Relaxed point defects in CuHg2GaSe4 (I-42m)

Each is one defect in a periodic cell, named by the atoms that it adds and removes. Nearby atoms may have rearranged, and its site needn't be the most stable one. Unless it was free, the lattice is the bulk crystal's, which may come from another functional.

Hg in place of one Cu atom (Cu15Ga16Hg33Se64, charge +1), relaxed in r2SCAN+rVV10:
128
Lattice="11.5788 11.5788 0 -11.5788 11.5788 0 0 11.5788 11.9523" pbc="T T T"
Ga -2.938 2.998 0.013
Cu -5.785 5.859 0.018
Cu -0.001 5.891 0.001
Ga -8.632 8.69 0.002
Ga -2.892 8.744 0.001
Ga 8.63 8.691 0
Cu -5.76 11.645 0.004
Cu -0.001 11.652 0.001
Ga 2.892 14.528 0.002
Cu -0.001 17.407 0
Se -1.409 4.399 1.272
Se -4.296 7.248 1.304
Se 1.496 7.248 1.306
Se -7.158 10.145 1.268
Se -1.39 10.162 1.283
Se 4.391 10.154 1.291
Se -4.29 13.033 1.307
Se 1.491 13.032 1.3
Se 7.246 13.054 1.283
Se -1.395 15.94 1.292
Se 4.396 15.948 1.288
Se -7.158 15.97 1.294
Se -4.33 18.79 1.315
Se 1.51 18.793 1.28
Se -9.951 13.158 1.463
Se -1.525 21.588 1.454
Hg -0.019 8.602 2.975
Hg -2.874 11.487 2.996
Hg 2.898 11.494 2.993
Hg 8.6 11.598 3.028
Hg -5.785 14.392 2.982
Hg -0.01 14.376 2.981
Hg 5.752 14.405 3.001
Hg 11.474 14.471 3.012
Hg -8.669 17.288 2.996
Hg -2.881 17.269 3
Hg 2.92 17.259 3.017
Hg 8.679 17.305 3.014
Hg -5.814 20.174 2.986
Hg 5.797 20.167 3.001
Hg 0.104 20.064 3.05
Hg 3.009 22.973 3.059
Se -1.493 7.264 4.691
Se -4.385 10.146 4.677
Se 1.404 10.134 4.674
Se 4.286 13.04 4.693
Se -7.282 13.061 4.691
Se -1.504 13.052 4.693
Se -10.168 15.929 4.673
Se -4.383 15.924 4.684
Se 1.392 15.925 4.678
Se 7.195 15.924 4.682
Se -7.296 18.841 4.698
Se -1.512 18.833 4.699
Se 4.285 18.844 4.694
Se -4.391 21.705 4.677
Se 1.405 21.714 4.692
Se -1.509 24.635 4.705
Ga 0.009 5.84 5.97
Cu -2.899 8.747 5.963
Cu 2.892 8.754 5.976
Ga -5.79 11.64 5.976
Ga 0.004 11.634 5.963
Ga 5.788 11.618 5.977
Cu -8.688 14.537 5.975
Cu -2.892 14.537 5.978
Cu 2.898 14.547 5.96
Cu 8.68 14.546 5.993
Ga -5.79 17.422 5.976
Ga -0.01 17.419 5.983
Ga 5.789 17.423 5.977
Cu -2.895 20.333 5.978
Cu 2.898 20.325 5.99
Ga -0.005 23.212 5.989
Se 1.507 13.057 7.248
Se -1.407 10.137 7.261
Se -4.297 13.061 7.261
Se -7.197 15.924 7.268
Se -1.415 15.931 7.28
Se 4.38 15.926 7.272
Se -10.069 18.833 7.255
Se -4.286 18.842 7.256
Se 1.491 18.843 7.263
Se 7.293 18.844 7.259
Se -7.191 21.707 7.276
Se -1.407 21.714 7.278
Se 4.383 21.725 7.276
Se -4.289 24.62 7.26
Se 1.502 24.631 7.26
Se -1.395 27.505 7.275
Hg 0.101 14.473 8.938
Hg 2.896 17.305 8.942
Hg 8.571 22.977 8.896
Hg -8.607 23.175 8.927
Hg -2.927 28.835 8.937
Hg -0.112 31.639 8.901
Hg -2.912 17.292 8.958
Hg -5.771 20.175 8.967
Hg 0.016 20.185 8.976
Hg 5.78 20.169 8.951
Hg -2.902 23.075 8.959
Hg 2.873 23.066 8.957
Hg -5.761 25.982 8.951
Hg 0.007 25.956 8.969
Hg 5.785 25.97 8.969
Hg 2.879 28.846 8.953
Se -1.628 13.16 10.492
Se -10.057 21.584 10.498
Se -7.251 18.789 10.639
Se -1.496 18.828 10.646
Se 4.296 18.827 10.648
Se 4.289 24.613 10.645
Se -4.422 15.969 10.658
Se 1.406 15.976 10.682
Se -4.393 21.733 10.66
Se 1.388 21.741 10.669
Se 7.157 21.724 10.684
Se -7.25 24.631 10.671
Se -1.491 24.61 10.653
Se -4.4 27.524 10.665
Se 1.393 27.518 10.661
Se -1.515 30.37 10.674
Ga 2.936 14.576 11.942
Cu 5.784 17.438 11.935
Cu 5.758 23.223 11.947
Hg 0.001 11.646 11.951
Ga 2.891 20.322 11.95
Ga -2.894 26.106 11.951

One Cu vacancy (Cu15Ga16Hg32Se64, charge -1), relaxed in r2SCAN+rVV10:
127
Lattice="11.5788 11.5788 0 -11.5788 11.5788 0 0 11.5788 11.9523" pbc="T T T"
Ga 2.923 2.962 0.036
Cu -5.796 5.855 0.026
Ga -2.898 8.729 0
Ga 8.686 8.724 0.015
Se -10.108 13.013 1.177
Se -1.357 21.772 1.15
Se -1.409 4.357 1.283
Se -4.296 7.242 1.314
Se 1.486 7.236 1.295
Se -7.188 10.142 1.293
Se -1.396 10.151 1.289
Se 4.395 10.155 1.283
Se -4.303 13.027 1.297
Se 1.488 13.029 1.301
Se 7.277 13.037 1.301
Se -1.392 15.941 1.286
Se 4.391 15.937 1.298
Se -7.156 15.974 1.299
Se -4.312 18.809 1.3
Se 1.492 18.813 1.311
Hg -8.745 11.575 2.914
Hg -0.104 20.243 2.895
Hg -2.819 22.995 2.922
Hg 0.047 25.892 2.914
Hg -0.003 8.594 2.983
Hg -2.886 11.5 2.995
Hg 2.901 11.482 2.995
Hg -5.803 14.384 2.986
Hg -0.018 14.382 2.987
Hg 5.784 14.365 2.987
Hg -8.686 17.274 3.002
Hg -2.883 17.284 2.995
Hg 2.889 17.283 2.997
Hg 8.714 17.271 2.998
Hg -5.797 20.181 2.987
Hg 5.77 20.191 2.983
Se 1.409 21.709 4.623
Se -1.493 24.614 4.646
Se -1.504 7.269 4.697
Se -4.373 10.13 4.684
Se 1.401 10.135 4.689
Se -7.294 13.032 4.676
Se -1.499 13.042 4.704
Se 4.275 13.049 4.697
Se -10.197 15.914 4.661
Se -4.377 15.92 4.683
Se 1.409 15.91 4.687
Se 7.194 15.923 4.671
Se -7.295 18.843 4.693
Se -1.482 18.844 4.673
Se 4.292 18.832 4.688
Se -4.375 21.734 4.657
Cu 8.697 14.515 5.944
Cu 2.885 20.334 5.947
Ga 0.01 23.195 5.938
Ga -0.005 5.84 5.976
Cu 2.894 8.746 5.995
Cu -2.884 8.754 6.002
Ga -5.788 11.624 5.974
Ga -0.008 11.617 6.009
Ga 5.789 11.634 5.973
Cu -8.688 14.531 5.953
Cu -2.892 14.532 5.997
Cu 2.882 14.516 6.007
Ga -5.79 17.419 5.974
Ga 0.005 17.418 5.973
Ga 5.79 17.414 5.974
Cu -2.894 20.325 5.955
Se 1.499 24.619 7.245
Se -1.408 10.132 7.325
Se -4.284 13.032 7.273
Se 1.49 13.037 7.304
Se -7.201 15.92 7.266
Se -1.383 15.915 7.29
Se 4.387 15.923 7.278
Se -10.098 18.844 7.277
Se -4.287 18.844 7.255
Se 1.504 18.847 7.252
Se 7.288 18.831 7.261
Se -7.206 21.736 7.292
Se -1.4 21.714 7.26
Se 4.376 21.708 7.265
Se -4.277 24.627 7.251
Se -1.408 27.489 7.262
Hg -2.897 17.276 8.947
Hg -0.05 14.316 9.036
Hg 2.866 17.272 8.951
Hg -5.787 20.182 8.961
Hg 0.004 20.173 8.966
Hg 5.813 20.192 8.965
Hg -8.761 22.998 9.028
Hg -2.901 23.061 8.954
Hg 2.888 23.076 8.953
Hg 8.749 23.156 9.036
Hg -5.784 25.943 8.963
Hg 0.018 25.959 8.962
Hg 5.802 25.962 8.963
Hg -2.886 28.862 8.952
Hg 2.882 28.862 8.953
Hg -11.476 20.246 9.053
Se -7.267 18.807 10.649
Se 4.298 18.823 10.634
Se -7.277 24.616 10.65
Se -1.489 24.608 10.648
Se -4.391 27.518 10.65
Se -1.491 30.393 10.638
Se 1.41 15.936 10.665
Se -4.423 15.973 10.651
Se -1.485 18.814 10.653
Se -4.395 21.733 10.665
Se 1.396 21.731 10.66
Se 7.19 21.723 10.656
Se 4.303 24.604 10.652
Se 1.391 27.519 10.663
Se -1.468 13.012 10.775
Se -10.223 21.772 10.8
Ga -2.923 14.54 11.915
Cu 0.001 17.402 11.949
Cu 5.795 17.435 11.924
Ga -8.686 20.302 11.932
Ga 2.898 20.308 11.948
Ga -2.898 26.105 11.95
Cu -5.808 23.214 11.95
Cu -0.001 23.216 11.951
Cu 5.808 23.214 11.95
Ga 2.898 26.104 11.95
Cu 0 29.019 11.951

Cu in place of one Hg atom (Cu17Ga16Hg31Se64, charge -1), relaxed in r2SCAN+rVV10:
128
Lattice="11.5788 11.5788 0 -11.5788 11.5788 0 0 11.5788 11.9523" pbc="T T T"
Ga -2.857 2.948 0.047
Cu -5.785 5.841 0.008
Ga -8.679 8.738 0.01
Ga -2.895 8.727 0
Ga 2.881 8.72 0.006
Ga 8.694 8.736 0.005
Cu -5.794 11.627 0.011
Ga 2.843 2.91 0.066
Cu -0.043 5.776 0.069
Cu -11.54 11.687 0.079
Se -4.301 7.243 1.312
Se 1.49 7.221 1.309
Se -7.206 10.17 1.313
Se -1.397 10.153 1.29
Se 4.384 10.155 1.281
Se -4.313 13.045 1.307
Se 1.48 13.033 1.296
Se 7.276 13.011 1.291
Se 4.391 15.939 1.292
Se -7.2 15.959 1.283
Se -1.401 15.95 1.287
Se -4.31 18.821 1.289
Se 1.474 18.831 1.304
Se -1.415 21.756 1.298
Se -1.293 4.223 1.405
Se -10.255 13.202 1.451
Hg -2.802 5.685 2.937
Hg 2.79 23.166 2.908
Cu -0.011 2.909 2.989
Hg -0.012 8.581 2.981
Hg -2.891 11.511 2.983
Hg 2.914 11.515 2.995
Hg -5.848 14.413 2.984
Hg -0.007 14.409 2.984
Hg 5.827 14.405 2.986
Hg -8.716 17.215 3.047
Hg -2.89 17.307 2.995
Hg 2.91 17.312 2.984
Hg -5.8 20.195 2.983
Hg -0.002 20.249 2.988
Hg 5.779 20.201 2.987
Hg -2.811 23.191 3.057
Se -1.315 24.763 4.534
Se -10.3 15.812 4.56
Se -4.363 21.735 4.65
Se -1.502 7.253 4.692
Se -4.369 10.142 4.686
Se 1.409 10.141 4.668
Se -7.302 13.034 4.678
Se -1.492 13.05 4.688
Se 4.305 13.058 4.681
Se -4.377 15.924 4.674
Se 1.422 15.931 4.677
Se 7.234 15.939 4.66
Se -7.286 18.827 4.675
Se -1.482 18.842 4.679
Se 4.303 18.837 4.696
Se 1.446 21.725 4.682
Ga 0.024 5.796 5.928
Cu 8.754 14.476 5.889
Cu -8.737 14.557 5.902
Ga -0.007 23.249 5.912
Cu -2.89 8.731 5.986
Cu 2.899 8.73 5.962
Ga -5.793 11.636 5.972
Ga 0.004 11.625 5.979
Ga 5.799 11.623 5.965
Cu -2.894 14.524 5.979
Cu 2.9 14.521 5.981
Ga -5.789 17.414 5.975
Ga 0.004 17.416 5.977
Ga 5.804 17.4 5.967
Cu -2.894 20.321 5.959
Cu 2.902 20.308 5.991
Se -7.223 15.921 7.249
Se -10.08 18.826 7.24
Se -1.413 21.748 7.238
Se -4.272 24.645 7.224
Se 1.501 24.639 7.245
Se -1.407 10.138 7.283
Se -4.298 13.058 7.272
Se 1.496 13.051 7.271
Se -1.412 15.93 7.279
Se 4.387 15.919 7.279
Se -4.291 18.846 7.26
Se 1.493 18.838 7.277
Se 7.287 18.831 7.269
Se -7.206 21.724 7.269
Se 4.382 21.723 7.283
Se -1.416 27.496 7.25
Hg -2.912 23.096 8.941
Hg 0.008 25.985 8.944
Hg 0.019 14.415 8.986
Hg -2.902 17.31 8.967
Hg 2.883 17.27 8.965
Hg -5.78 20.201 8.964
Hg -0.032 20.205 8.95
Hg 5.803 20.189 8.966
Hg -8.687 23.087 8.977
Hg 2.863 23.096 8.954
Hg 8.69 23.109 8.967
Hg -5.778 25.938 8.97
Hg 5.804 26.022 8.973
Hg -2.878 28.866 8.961
Hg 2.89 28.883 8.955
Hg 0.054 31.78 8.968
Se 4.303 18.824 10.648
Se -1.48 24.615 10.645
Se 4.311 24.617 10.641
Se -1.471 30.411 10.644
Se -1.467 13.032 10.669
Se -4.365 15.949 10.688
Se 1.396 15.948 10.688
Se -7.268 18.827 10.655
Se -1.467 18.808 10.678
Se -4.385 21.742 10.663
Se 1.393 21.728 10.657
Se 7.197 21.731 10.657
Se -10.184 21.761 10.701
Se -7.291 24.615 10.686
Se -4.388 27.516 10.653
Se 1.402 27.523 10.658
Cu 5.789 17.413 11.939
Cu -0.002 23.205 11.945
Cu 5.788 23.203 11.94
Ga 2.897 26.098 11.948
Cu 0.002 29.001 11.946
Ga -2.894 26.097 11.951
